Relaxed structures: P-62m Pd2Si(0001) on P63/mmc Sm(0001)

1 cell of Pd2Si(0001) on 3 of Sm(0001), with [11-20] along [1-100]; the film is strained by −2.7% and −2.7% in the plane and +4.7% along its normal. The learned potential PET-MAD placed the film on the substrate, for up to three pairs of terminations. DFT then relaxed up to 6 Å on each side of the interface, with the rest of the substrate held and the rest of the film rigid, and the same atoms of each slab alone.

The interface (24 Pd, 12 Si and 12 Sm atoms), relaxed in r2SCAN+rVV10:
48
Lattice="0 6.2897 0 -5.447 -3.1448 0 0 0 38.4" pbc="T T F"
Sm -5.445 -1.056 7.414
Sm -3.63 2.089 7.414
Sm -1.814 5.233 7.414
Sm -3.626 0.001 10.199
Sm -5.442 3.146 10.199
Sm -1.81 3.146 10.199
Sm -1.813 1.044 13.01
Sm -3.634 -2.098 13.112
Sm -0.002 4.191 13.112
Sm -3.67 -0.042 16.095
Sm -5.386 3.102 16.09
Sm -1.805 3.189 16.094
Pd -1.807 -0.575 18.309
Pd -3.204 1.842 18.315
Pd -0.413 1.84 18.309
Si -5.44 1.036 18.365
Si -3.624 4.182 18.365
Pd -3.973 -0.222 20.138
Si -1.806 1.035 20.133
Pd -5.082 2.925 20.137
Pd -1.799 3.539 20.138
Pd -1.802 -0.614 21.974
Si -5.431 1.031 21.965
Pd -3.229 1.857 21.977
Pd -0.375 1.854 21.975
Si -3.616 4.176 21.966
Pd -3.965 -0.21 23.789
Si -1.806 1.035 23.79
Pd -5.097 2.928 23.789
Pd -1.802 3.527 23.789
Pd -1.803 -0.613 25.617
Si -5.437 1.032 25.618
Pd -3.233 1.856 25.617
Pd -0.38 1.856 25.617
Si -3.62 4.179 25.616
Pd -3.976 -0.221 27.41
Si -1.805 1.035 27.418
Pd -5.083 2.922 27.409
Pd -1.809 3.542 27.41
Pd -1.804 -0.619 29.214
Pd -3.237 1.862 29.212
Pd -0.373 1.859 29.214
Si -5.436 1.032 29.413
Si -3.619 4.18 29.421
Pd -3.911 -0.178 30.954
Pd -5.147 2.96 30.957
Pd -1.802 3.465 30.957
Si -1.804 1.035 31.088

The strained slab of P-62m Pd2Si(0001) alone (24 Pd and 12 Si atoms), relaxed in r2SCAN+rVV10:
36
Lattice="0 6.2897 0 -5.447 -3.1448 0 0 0 25.92" pbc="T T F"
Pd -1.806 -0.663 6.585
Pd -3.257 1.875 6.587
Pd -0.333 1.865 6.585
Si -5.429 1.026 6.818
Si -3.614 4.17 6.895
Si -1.799 1.027 8.337
Pd -3.959 -0.197 8.402
Pd -5.109 2.91 8.398
Pd -1.772 3.508 8.402
Pd -1.805 -0.615 10.204
Pd -0.37 1.839 10.204
Pd -3.219 1.857 10.202
Si -5.429 1.025 10.309
Si -3.611 4.172 10.336
Pd -3.958 -0.218 12.036
Si -1.799 1.027 12.036
Pd -5.09 2.921 12.036
Pd -1.796 3.52 12.036
Pd -1.796 -0.62 13.863
Si -5.43 1.024 13.865
Pd -3.227 1.849 13.864
Pd -0.373 1.849 13.863
Si -3.613 4.172 13.862
Pd -3.969 -0.228 15.656
Si -1.799 1.028 15.665
Pd -5.076 2.914 15.655
Pd -1.802 3.535 15.656
Pd -1.797 -0.626 17.46
Pd -3.23 1.855 17.459
Pd -0.366 1.852 17.461
Si -5.429 1.025 17.66
Si -3.613 4.173 17.668
Pd -3.904 -0.185 19.2
Pd -5.141 2.952 19.204
Pd -1.796 3.458 19.204
Si -1.797 1.028 19.334

The interface (24 Pd, 12 Si and 12 Sm atoms), relaxed in r2SCAN+rVV10:
48
Lattice="0 6.2897 0 -5.447 -3.1448 0 0 0 38.4" pbc="T T F"
Sm -5.445 -1.056 7.435
Sm -3.63 2.089 7.435
Sm -1.814 5.233 7.435
Sm -3.626 0.001 10.219
Sm -5.442 3.146 10.219
Sm -1.81 3.146 10.219
Sm -3.639 -2.079 13.12
Sm -1.822 1.063 13.122
Sm -0.005 4.21 13.103
Sm -3.615 0.033 16.089
Sm -0.009 0.029 16.084
Sm -1.817 3.155 16.075
Si -1.808 1.083 18.214
Pd -5.161 -0.74 18.319
Pd -3.985 2.271 18.321
Pd -1.72 4.888 18.319
Si -3.622 -2.059 20.092
Pd -3.214 0.244 20.111
Pd -0.375 0.288 20.117
Pd -1.832 2.722 20.124
Si -5.439 1.087 20.162
Pd -5.09 -0.801 21.926
Si -1.805 1.083 21.929
Pd -3.978 2.324 21.929
Pd -1.798 4.875 21.925
Si -3.622 -2.061 23.742
Pd -3.23 0.261 23.743
Pd -0.38 0.26 23.744
Si -5.434 1.084 23.745
Pd -1.804 2.733 23.744
Pd -5.095 -0.812 25.57
Si -1.806 1.086 25.571
Pd -3.966 2.329 25.57
Pd -1.8 4.882 25.57
Si -3.623 -2.059 27.319
Si -5.437 1.083 27.327
Pd -3.227 0.264 27.391
Pd -0.384 0.262 27.392
Pd -1.806 2.728 27.392
Pd -5.108 -0.826 29.192
Pd -3.946 2.325 29.194
Pd -1.807 4.901 29.194
Si -1.805 1.084 29.272
Si -5.435 1.084 30.749
Si -3.621 -2.059 30.756
Pd -3.262 0.244 31.022
Pd -0.345 0.242 31.021
Pd -1.803 2.77 31.02

The strained slab of P-62m Pd2Si(0001) alone (24 Pd and 12 Si atoms), relaxed in r2SCAN+rVV10:
36
Lattice="0 6.2897 0 -5.447 -3.1448 0 0 0 25.92" pbc="T T F"
Si -1.8 1.085 6.593
Pd -5.156 -0.813 6.702
Pd -3.933 2.269 6.704
Pd -1.753 4.941 6.701
Si -3.612 -2.059 8.182
Si -5.43 1.082 8.303
Pd -0.354 0.273 8.445
Pd -1.821 2.744 8.449
Pd -3.228 0.241 8.45
Si -1.797 1.085 10.241
Pd -5.098 -0.795 10.26
Pd -3.976 2.313 10.259
Pd -1.762 4.882 10.258
Si -3.617 -2.059 12.054
Pd -3.225 0.263 12.055
Pd -0.375 0.261 12.055
Si -5.429 1.085 12.057
Pd -1.798 2.734 12.056
Pd -5.09 -0.81 13.882
Si -1.8 1.087 13.883
Pd -3.961 2.33 13.882
Pd -1.794 4.884 13.882
Si -3.617 -2.058 15.631
Si -5.432 1.084 15.639
Pd -3.222 0.265 15.703
Pd -0.378 0.264 15.704
Pd -1.8 2.729 15.704
Pd -5.103 -0.824 17.504
Pd -3.941 2.327 17.506
Pd -1.802 4.902 17.506
Si -1.8 1.086 17.584
Si -3.616 -2.058 19.068
Si -5.43 1.085 19.061
Pd -3.257 0.246 19.334
Pd -0.339 0.243 19.333
Pd -1.798 2.771 19.331
